Relaxed structures from a DFT study of CNH2 adsorbed on Al-terminated γ-TiAl(110)

They can include metastable forms and reference structures, such as a clean host or a free molecule. Learned potentials proposed many of the starting structures, and made any amorphous part.

A slab (Al48CH2NTi36), relaxed in rev-vdW-DF2 with the first 48 atoms held:
88
Lattice="12.1905 0 0 -4.0635 11.2331 0 0 0 22.5" pbc="T T F"
Al 0 1.404 6
Al 4.064 1.404 6
Al 8.127 1.404 6
Al 0 4.212 6
Al 4.064 4.212 6
Al 8.127 4.212 6
Al 0 7.021 6
Al 4.064 7.021 6
Al 8.127 7.021 6
Al 0 9.829 6
Al 4.064 9.829 6
Al 8.127 9.829 6
Ti 2.032 0 7.404
Ti 6.095 0 7.404
Ti 10.159 0 7.404
Ti 2.032 2.808 7.404
Ti 6.095 2.808 7.404
Ti 10.159 2.808 7.404
Ti -2.032 5.617 7.404
Ti 2.032 5.617 7.404
Ti 6.095 5.617 7.404
Ti -2.032 8.425 7.404
Ti 2.032 8.425 7.404
Ti 6.095 8.425 7.404
Al 0 1.404 8.808
Al 4.064 1.404 8.808
Al 8.127 1.404 8.808
Al 0 4.212 8.808
Al 4.064 4.212 8.808
Al 8.127 4.212 8.808
Al 0 7.021 8.808
Al 4.064 7.021 8.808
Al 8.127 7.021 8.808
Al 0 9.829 8.808
Al 4.064 9.829 8.808
Al 8.127 9.829 8.808
Ti 2.032 0 10.212
Ti 6.095 0 10.212
Ti 10.159 0 10.212
Ti 2.032 2.808 10.212
Ti 6.095 2.808 10.212
Ti 10.159 2.808 10.212
Ti -2.032 5.617 10.212
Ti 2.032 5.617 10.212
Ti 6.095 5.617 10.212
Ti -2.032 8.425 10.212
Ti 2.032 8.425 10.212
Ti 6.095 8.425 10.212
Al -0.001 1.395 11.638
Al 4.066 1.403 11.626
Al 8.127 1.415 11.63
Al 0.003 4.202 11.629
Al 4.059 4.225 11.634
Al 8.13 4.218 11.638
Al 0.014 7.019 11.619
Al 4.057 7.021 11.645
Al 0.005 9.831 11.627
Al 4.058 9.82 11.634
Al 8.127 9.829 11.639
Al 8.129 7.022 11.651
Ti 6.109 0.003 13.022
Ti 2.05 2.799 13.029
Ti 6.071 2.83 13.036
Ti 6.055 11.226 13.048
Ti 10.162 2.814 13.059
Ti -1.995 5.626 13.101
Ti 1.996 5.618 13.066
Ti 6.088 5.624 13.076
Ti -1.997 8.414 13.101
Ti 1.998 8.417 13.066
Ti 6.088 8.426 13.075
Ti -2.011 11.22 13.054
Al 8.095 4.194 14.349
Al 0.044 9.867 14.349
Al 8.095 9.858 14.348
Al 0.01 1.391 14.355
Al 4.076 1.408 14.36
Al 8.114 1.415 14.361
Al 0.038 4.163 14.35
Al 4.048 4.222 14.359
Al 4.033 7.021 14.372
Al 8.093 7.024 14.426
Al 4.041 9.822 14.361
Al 0.089 7.018 14.541
C -2.025 7.02 14.656
N -1.36 7.022 15.982
H -1.535 6.177 16.541
H -1.536 7.869 16.54

A slab (Al48CH2NTi36), relaxed in rev-vdW-DF2 with the first 48 atoms held:
88
Lattice="12.1905 0 0 -4.0635 11.2331 0 0 0 22.5" pbc="T T F"
Al 0 1.404 6
Al 4.064 1.404 6
Al 8.127 1.404 6
Al 0 4.212 6
Al 4.064 4.212 6
Al 8.127 4.212 6
Al 0 7.021 6
Al 4.064 7.021 6
Al 8.127 7.021 6
Al 0 9.829 6
Al 4.064 9.829 6
Al 8.127 9.829 6
Ti 2.032 0 7.404
Ti 6.095 0 7.404
Ti 10.159 0 7.404
Ti 2.032 2.808 7.404
Ti 6.095 2.808 7.404
Ti 10.159 2.808 7.404
Ti -2.032 5.617 7.404
Ti 2.032 5.617 7.404
Ti 6.095 5.617 7.404
Ti -2.032 8.425 7.404
Ti 2.032 8.425 7.404
Ti 6.095 8.425 7.404
Al 0 1.404 8.808
Al 4.064 1.404 8.808
Al 8.127 1.404 8.808
Al 0 4.212 8.808
Al 4.064 4.212 8.808
Al 8.127 4.212 8.808
Al 0 7.021 8.808
Al 4.064 7.021 8.808
Al 8.127 7.021 8.808
Al 0 9.829 8.808
Al 4.064 9.829 8.808
Al 8.127 9.829 8.808
Ti 2.032 0 10.212
Ti 6.095 0 10.212
Ti 10.159 0 10.212
Ti 2.032 2.808 10.212
Ti 6.095 2.808 10.212
Ti 10.159 2.808 10.212
Ti -2.032 5.617 10.212
Ti 2.032 5.617 10.212
Ti 6.095 5.617 10.212
Ti -2.032 8.425 10.212
Ti 2.032 8.425 10.212
Ti 6.095 8.425 10.212
Al 0.01 1.397 11.639
Al 4.053 1.384 11.635
Al 8.127 1.41 11.619
Al 0.007 4.207 11.636
Al 4.06 4.194 11.616
Al 8.123 4.224 11.626
Al 0.002 7.017 11.639
Al 4.063 7.033 11.622
Al 8.126 7.025 11.638
Al -0.006 9.819 11.645
Al 4.064 9.827 11.632
Al 8.132 9.825 11.645
Ti 6.118 0.014 13.036
Ti 10.138 0.027 13.038
Ti 2.047 2.772 13.042
Ti 6.107 2.804 13.016
Ti 10.129 2.823 13.035
Ti 2.089 5.599 13.016
Ti 6.042 5.613 13.011
Ti 10.157 5.613 13.056
Ti 2.029 8.42 13.057
Ti 6.098 8.428 13.061
Ti -2.03 8.346 13.224
Ti -2.034 11.159 13.218
Al 4.126 1.438 14.346
Al -0.056 1.457 14.345
Al 0.023 4.203 14.346
Al 8.102 4.215 14.349
Al 0.104 6.948 14.333
Al 8.024 6.958 14.333
Al 8.12 1.416 14.352
Al 4.066 4.198 14.355
Al 4.064 7.027 14.353
Al 4.063 9.833 14.354
Al 0.165 9.903 14.386
Al 7.963 9.912 14.386
C -2.028 9.912 14.78
N -2.034 8.876 15.73
H -2.885 8.693 16.277
H -1.182 8.682 16.273
